Relaxed surfaces of FeOsW2Ge2 (P-4m2)

Miller indices refer to the conventional cell with roughly a = 4.0 Å, c = 5.7 Å. A slab's termination, or an adsorbate's site, needn't be the most stable one. Unless it was free, the lattice is the bulk crystal's, which may come from another functional.

A (101) slab (5 Fe, 10 Ge, 5 Os and 10 W atoms), relaxed in r2SCAN with the first 10 atoms held:
30
Lattice="4.046 0 0 0 7.0965 0 0 0 29.795" pbc="T T F"
W 2.023 3.613 12.36
W 0 0.199 12.453
Ge 0 2.454 14.018
Ge 2.023 6.148 14.119
Fe 0 0.176 14.9
Os 2.023 3.724 14.9
W 2.023 1.307 15.684
W 0 4.989 15.777
Ge 0 0.147 17.342
Ge 2.023 3.841 17.443
Ge 2.023 3.687 7.641
Ge 0 7.074 7.651
Os 2.023 1.283 8.277
Fe 0 4.785 8.357
W 2.023 5.935 9.019
W 0 2.526 9.106
Ge 0 4.765 10.731
Ge 2.023 1.348 10.784
Fe 0 2.479 11.59
Os 2.023 6.036 11.601
Os 2.023 1.41 18.231
Fe 0 4.973 18.252
W 2.023 6.093 19.018
W 0 2.687 19.068
Ge 0 4.932 20.744
Ge 2.023 1.523 20.776
Fe 0 2.647 21.496
Os 2.023 6.214 21.594
W 0 0.416 22.336
W 2.023 3.748 22.266

A (100) slab (4 Fe, 8 Ge, 4 Os and 8 W atoms), relaxed in r2SCAN with the first 12 atoms held:
24
Lattice="4.046 0 0 0 5.8302 0 0 0 28.901" pbc="T T F"
Ge 0 1.369 11.416
Os 2.023 2.915 11.416
W 0 4.454 11.416
Fe 0 0 13.439
W 2.023 1.376 13.439
Ge 2.023 4.461 13.439
Ge 0 1.369 15.462
Os 2.023 2.915 15.462
W 0 4.454 15.462
Fe 0 0 17.485
W 2.023 1.376 17.485
Ge 2.023 4.461 17.485
Ge 0 1.343 7.296
Os 2.023 3.036 7.403
W 0 4.549 7.478
W 2.023 1.414 9.316
Ge 2.023 4.458 9.414
Fe 0 5.816 9.396
Ge 0 1.406 19.438
W 0 4.462 19.541
Os 2.023 2.912 19.551
Fe 0 0.106 21.366
W 2.023 1.386 21.516
Ge 2.023 4.526 21.542

A (201) slab (6 Fe, 12 Ge, 6 Os and 12 W atoms), relaxed in r2SCAN with the first 14 atoms held:
36
Lattice="4.046 0 0 0 12.3423 0 0 0 26.2096" pbc="T T F"
W 2.023 5.482 11.195
Ge 0 11.646 11.192
Os 2.023 0.764 11.699
W 0 2.218 12.204
Ge 2.023 8.397 12.206
Fe 0 9.69 12.655
Ge 0 4.812 13.104
W 2.023 10.99 13.106
Os 2.023 6.272 13.611
Ge 2.023 1.562 14.117
W 0 7.726 14.115
Fe 0 2.855 14.566
W 2.023 4.155 15.017
Ge 0 10.32 15.015
Ge 0 0.837 7.639
Os 2.023 2.304 7.923
W 0 3.681 8.539
Ge 2.023 9.825 8.575
Fe 0 11.103 8.909
W 2.023 0.054 9.216
Ge 0 6.168 9.277
Os 2.023 7.62 9.815
W 0 9.047 10.229
Ge 2.023 2.863 10.318
Fe 0 4.143 10.766
Os 2.023 11.734 15.565
W 0 0.873 16.023
Ge 2.023 7.118 16.044
Fe 0 8.376 16.473
Ge 0 3.567 16.907
W 2.023 9.671 16.937
Os 2.023 5.005 17.449
W 0 6.442 17.841
Ge 2.023 0.252 17.976
Fe 0 1.661 18.218
W 2.023 2.799 18.738

A (112) slab (6 Fe, 12 Ge, 6 Os and 12 W atoms), relaxed in r2SCAN:
36
Lattice="5.7219 0 0 0 8.1689 0 0 0 25.0737" pbc="T T F"
Ge 4.317 8.127 7.305
Ge 4.365 4.211 7.404
Os 2.801 2.119 7.483
W 1.421 8.127 7.453
W 1.337 4.218 7.57
Fe 2.771 6.159 7.554
W 4.285 6.144 9.377
Os 0.028 0.086 9.462
Ge 1.441 2.184 9.54
W 4.282 2.185 9.455
Fe 0.037 4.158 9.47
Ge 1.428 6.145 9.478
Ge 4.307 4.13 11.436
Fe 2.869 2.154 11.508
W 1.459 4.138 11.477
Os 2.88 6.246 11.533
W 1.441 0.173 11.586
Ge 4.306 0.186 11.564
Ge 1.445 2.124 13.509
W 4.302 2.137 13.488
Os 0.019 4.233 13.541
Fe 0.008 0.156 13.566
Ge 1.446 6.349 13.638
W 4.32 6.341 13.597
Ge 4.302 0.126 15.533
W 1.421 0.125 15.619
Os 2.889 2.224 15.612
Ge 4.289 4.334 15.596
Fe 2.898 6.321 15.603
W 1.424 4.335 15.697
Fe 5.632 4.32 17.52
W 4.198 6.261 17.504
Os 5.662 0.191 17.591
W 4.282 2.352 17.62
Ge 1.504 6.268 17.67
Ge 1.456 2.352 17.769
